Relaxed crystal structures

La2Be3Si (P6/mmm), relaxed in r2SCAN:
{"group": "P6/mmm", "cell": {"a": 8.117, "c": 4.274}, "sites": [["La", "1a", 0, 0, 0], ["La", "3f", 0.5, 0, 0], ["Si", "2d", "1/3", "2/3", 0.5], ["Be", "6m", 0.1675, 0.335, 0.5]]}

BaBe4Si3 (P4/mmm), relaxed in r2SCAN:
{"group": "P4/mmm", "cell": {"a": 3.846, "c": 9.008}, "sites": [["Ba", "1a", 0, 0, 0], ["Be", "4i", 0, 0.5, 0.3523], ["Si", "1b", 0, 0, 0.5], ["Si", "2h", 0.5, 0.5, 0.2196]]}

Y2Hf5Be12 (R-3m), relaxed in r2SCAN:
{"group": "R-3m", "cell": {"a": 3.82, "c": 66.954}, "sites": [["Hf", "3a", 0, 0, 0], ["Hf", "6c", 0, 0, 0.047], ["Hf", "6c", 0, 0, 0.0938], ["Y", "6c", 0, 0, 0.1442], ["Be", "6c", 0, 0, 0.3564], ["Be", "6c", 0, 0, 0.3101], ["Be", "6c", 0, 0, 0.4046], ["Be", "6c", 0, 0, 0.2626], ["Be", "6c", 0, 0, 0.4473], ["Be", "6c", 0, 0, 0.2182]]}

Ba2Hf5Be12 (R-3m), relaxed in r2SCAN:
{"group": "R-3m", "cell": {"a": 3.88, "c": 72.439}, "sites": [["Hf", "3a", 0, 0, 0], ["Hf", "6c", 0, 0, 0.0429], ["Hf", "6c", 0, 0, 0.0857], ["Ba", "6c", 0, 0, 0.1374], ["Be", "6c", 0, 0, 0.3543], ["Be", "6c", 0, 0, 0.3123], ["Be", "6c", 0, 0, 0.3984], ["Be", "6c", 0, 0, 0.2683], ["Be", "6c", 0, 0, 0.4365], ["Be", "6c", 0, 0, 0.2302]]}

Ca2Hf5Be12 (R-3m), no spin, relaxed in r2SCAN:
{"group": "R-3m", "cell": {"a": 3.856, "c": 67.834}, "sites": [["Hf", "3a", 0, 0, 0], ["Hf", "6c", 0, 0, 0.046], ["Hf", "6c", 0, 0, 0.0921], ["Ca", "6c", 0, 0, 0.1414], ["Be", "6c", 0, 0, 0.3561], ["Be", "6c", 0, 0, 0.3106], ["Be", "6c", 0, 0, 0.4029], ["Be", "6c", 0, 0, 0.2637], ["Be", "6c", 0, 0, 0.4443], ["Be", "6c", 0, 0, 0.2223]]}

La2Hf5Be12 (R-3m), relaxed in r2SCAN:
{"group": "R-3m", "cell": {"a": 3.848, "c": 66.118}, "sites": [["Hf", "3a", 0, 0, 0], ["Hf", "6c", 0, 0, 0.0473], ["Hf", "6c", 0, 0, 0.0945], ["La", "6c", 0, 0, 0.1467], ["Be", "6c", 0, 0, 0.3566], ["Be", "6c", 0, 0, 0.31], ["Be", "6c", 0, 0, 0.405], ["Be", "6c", 0, 0, 0.2618], ["Be", "6c", 0, 0, 0.4477], ["Be", "6c", 0, 0, 0.2188]]}

LaYHf2Be5 (P-3m1), relaxed in r2SCAN:
{"group": "P-3m1", "cell": {"a": 3.831, "c": 25.247}, "sites": [["Hf", "2c", 0, 0, 0.0619], ["Hf", "2c", 0, 0, 0.1862], ["Y", "2c", 0, 0, 0.3188], ["La", "2d", "1/3", "2/3", 0.4385], ["Be", "2d", "1/3", "2/3", 0.0024], ["Be", "2d", "1/3", "2/3", 0.1233], ["Be", "2d", "1/3", "2/3", 0.8724], ["Be", "2d", "1/3", "2/3", 0.2412], ["Be", "2d", "1/3", "2/3", 0.7609]]}

La3Hf5Be12 (R-3m), relaxed in r2SCAN:
{"group": "R-3m", "cell": {"a": 3.831, "c": 77.751}, "sites": [["Hf", "3a", 0, 0, 0], ["Hf", "6c", 0, 0, 0.0404], ["Hf", "6c", 0, 0, 0.0806], ["La", "6c", 0, 0, 0.1265], ["La", "3b", 0, 0, 0.5], ["Be", "6c", 0, 0, 0.3533], ["Be", "6c", 0, 0, 0.3134], ["Be", "6c", 0, 0, 0.3943], ["Be", "6c", 0, 0, 0.2724], ["Be", "6c", 0, 0, 0.4313], ["Be", "6c", 0, 0, 0.2352]]}
